Crystal record: HfNiCuIn (F-43m)

This crystal was derived from HfPdCuIn (F-43m; itself a constructed crystal) by replacing Pd by Ni.

How was it computed?
Our DFT code relaxed the cell in r2SCAN, with our DFT code's soft PAW datasets, plane waves to 500 eV, Gaussian smearing of 0.1 eV. A copy was also relaxed with PBEsol (our DFT code).

Computing times, on virtual CPUs of a shared AMD EPYC server
Method | k-points | One run
r2SCAN (our DFT code) | 10×10×10 | 36 s on 1 CPU
PBEsol (our DFT code) | 10×10×10 | 26 s on 1 CPU
MS1 (VASP) | 10×10×10 | not given
r2SCAN+rVV10 (VASP) | 10×10×10 | not given
HSE06 (our DFT code) | 8×8×8 | 44 s on 4 CPUs
HISS (our DFT code) | 8×8×8 | 52 s on 4 CPUs
One run is the wall time to compute the 4-atom cell from scratch, at fixed geometry with those k-points, plus any analysis of its bands, orbitals and charges, which differs between methods.

The properties listed below are for a state with no moment on Ni. The plasma energy is the unscreened one, from the bands' slopes on the Fermi surface, which was sampled on a fine grid of its own, and not on the k-mesh. It is not the plasmon's energy, which is shifted by transitions between bands. Among metals that have been measured, Drude fits to optical data mostly come within 10% of such values for simple and noble metals. They are up to about 40% lower for transition metals and their compounds, and lower still for strongly correlated ones. Spin-orbit coupling can matter with Hf: in tests on metals with 5d elements, it lowered the plasma energy by 5% typically and 17% at most. The resistivity is only the part that phonons cause in a perfect, ordered crystal, by the Boltzmann equation with harmonic phonons and no thermal expansion. In tests, half of 74 compounds measured 1.1 to 2 times r2SCAN's value, or 1.2 to 2.1 times PBEsol's, in part from their defects. A quarter measured more, carbides often several times as much, and a few about a third less than was computed. Spin-orbit coupling is left out, and can matter with Hf: in tests with Ta, W, Re, Ir and Pt, leaving it out put the resistivity 4 to 36% low.

Where are the atoms?
The crystal is cubic, F-43m (No. 216), with a = 6.284 Å. Its sites are Cu 4d (1/4, 1/4, 3/4); Ni 4c (1/4, 1/4, 1/4); In 4b (0, 0, 1/2); Hf 4a (0, 0, 0).

What is known of its stability?
At 0 K, r2SCAN finds no imaginary vibration in a supercell of 256 atoms.

What does the calculation predict?
Property | r2SCAN | PBEsol
Formation energy (eV/atom) | −0.339 | −0.340
Volume per atom (Å³) | 15.51 | 15.27
Resistivity from phonons at 300 K (mean over directions), in μΩ cm | 22.8 | 22.8
Drude plasma energy (mean over directions), in eV | 3.88 | 3.87

It has no band gap in r2SCAN, and the states at the Fermi level are mainly Hf d and Ni d. It has none in HSE06 or HISS either.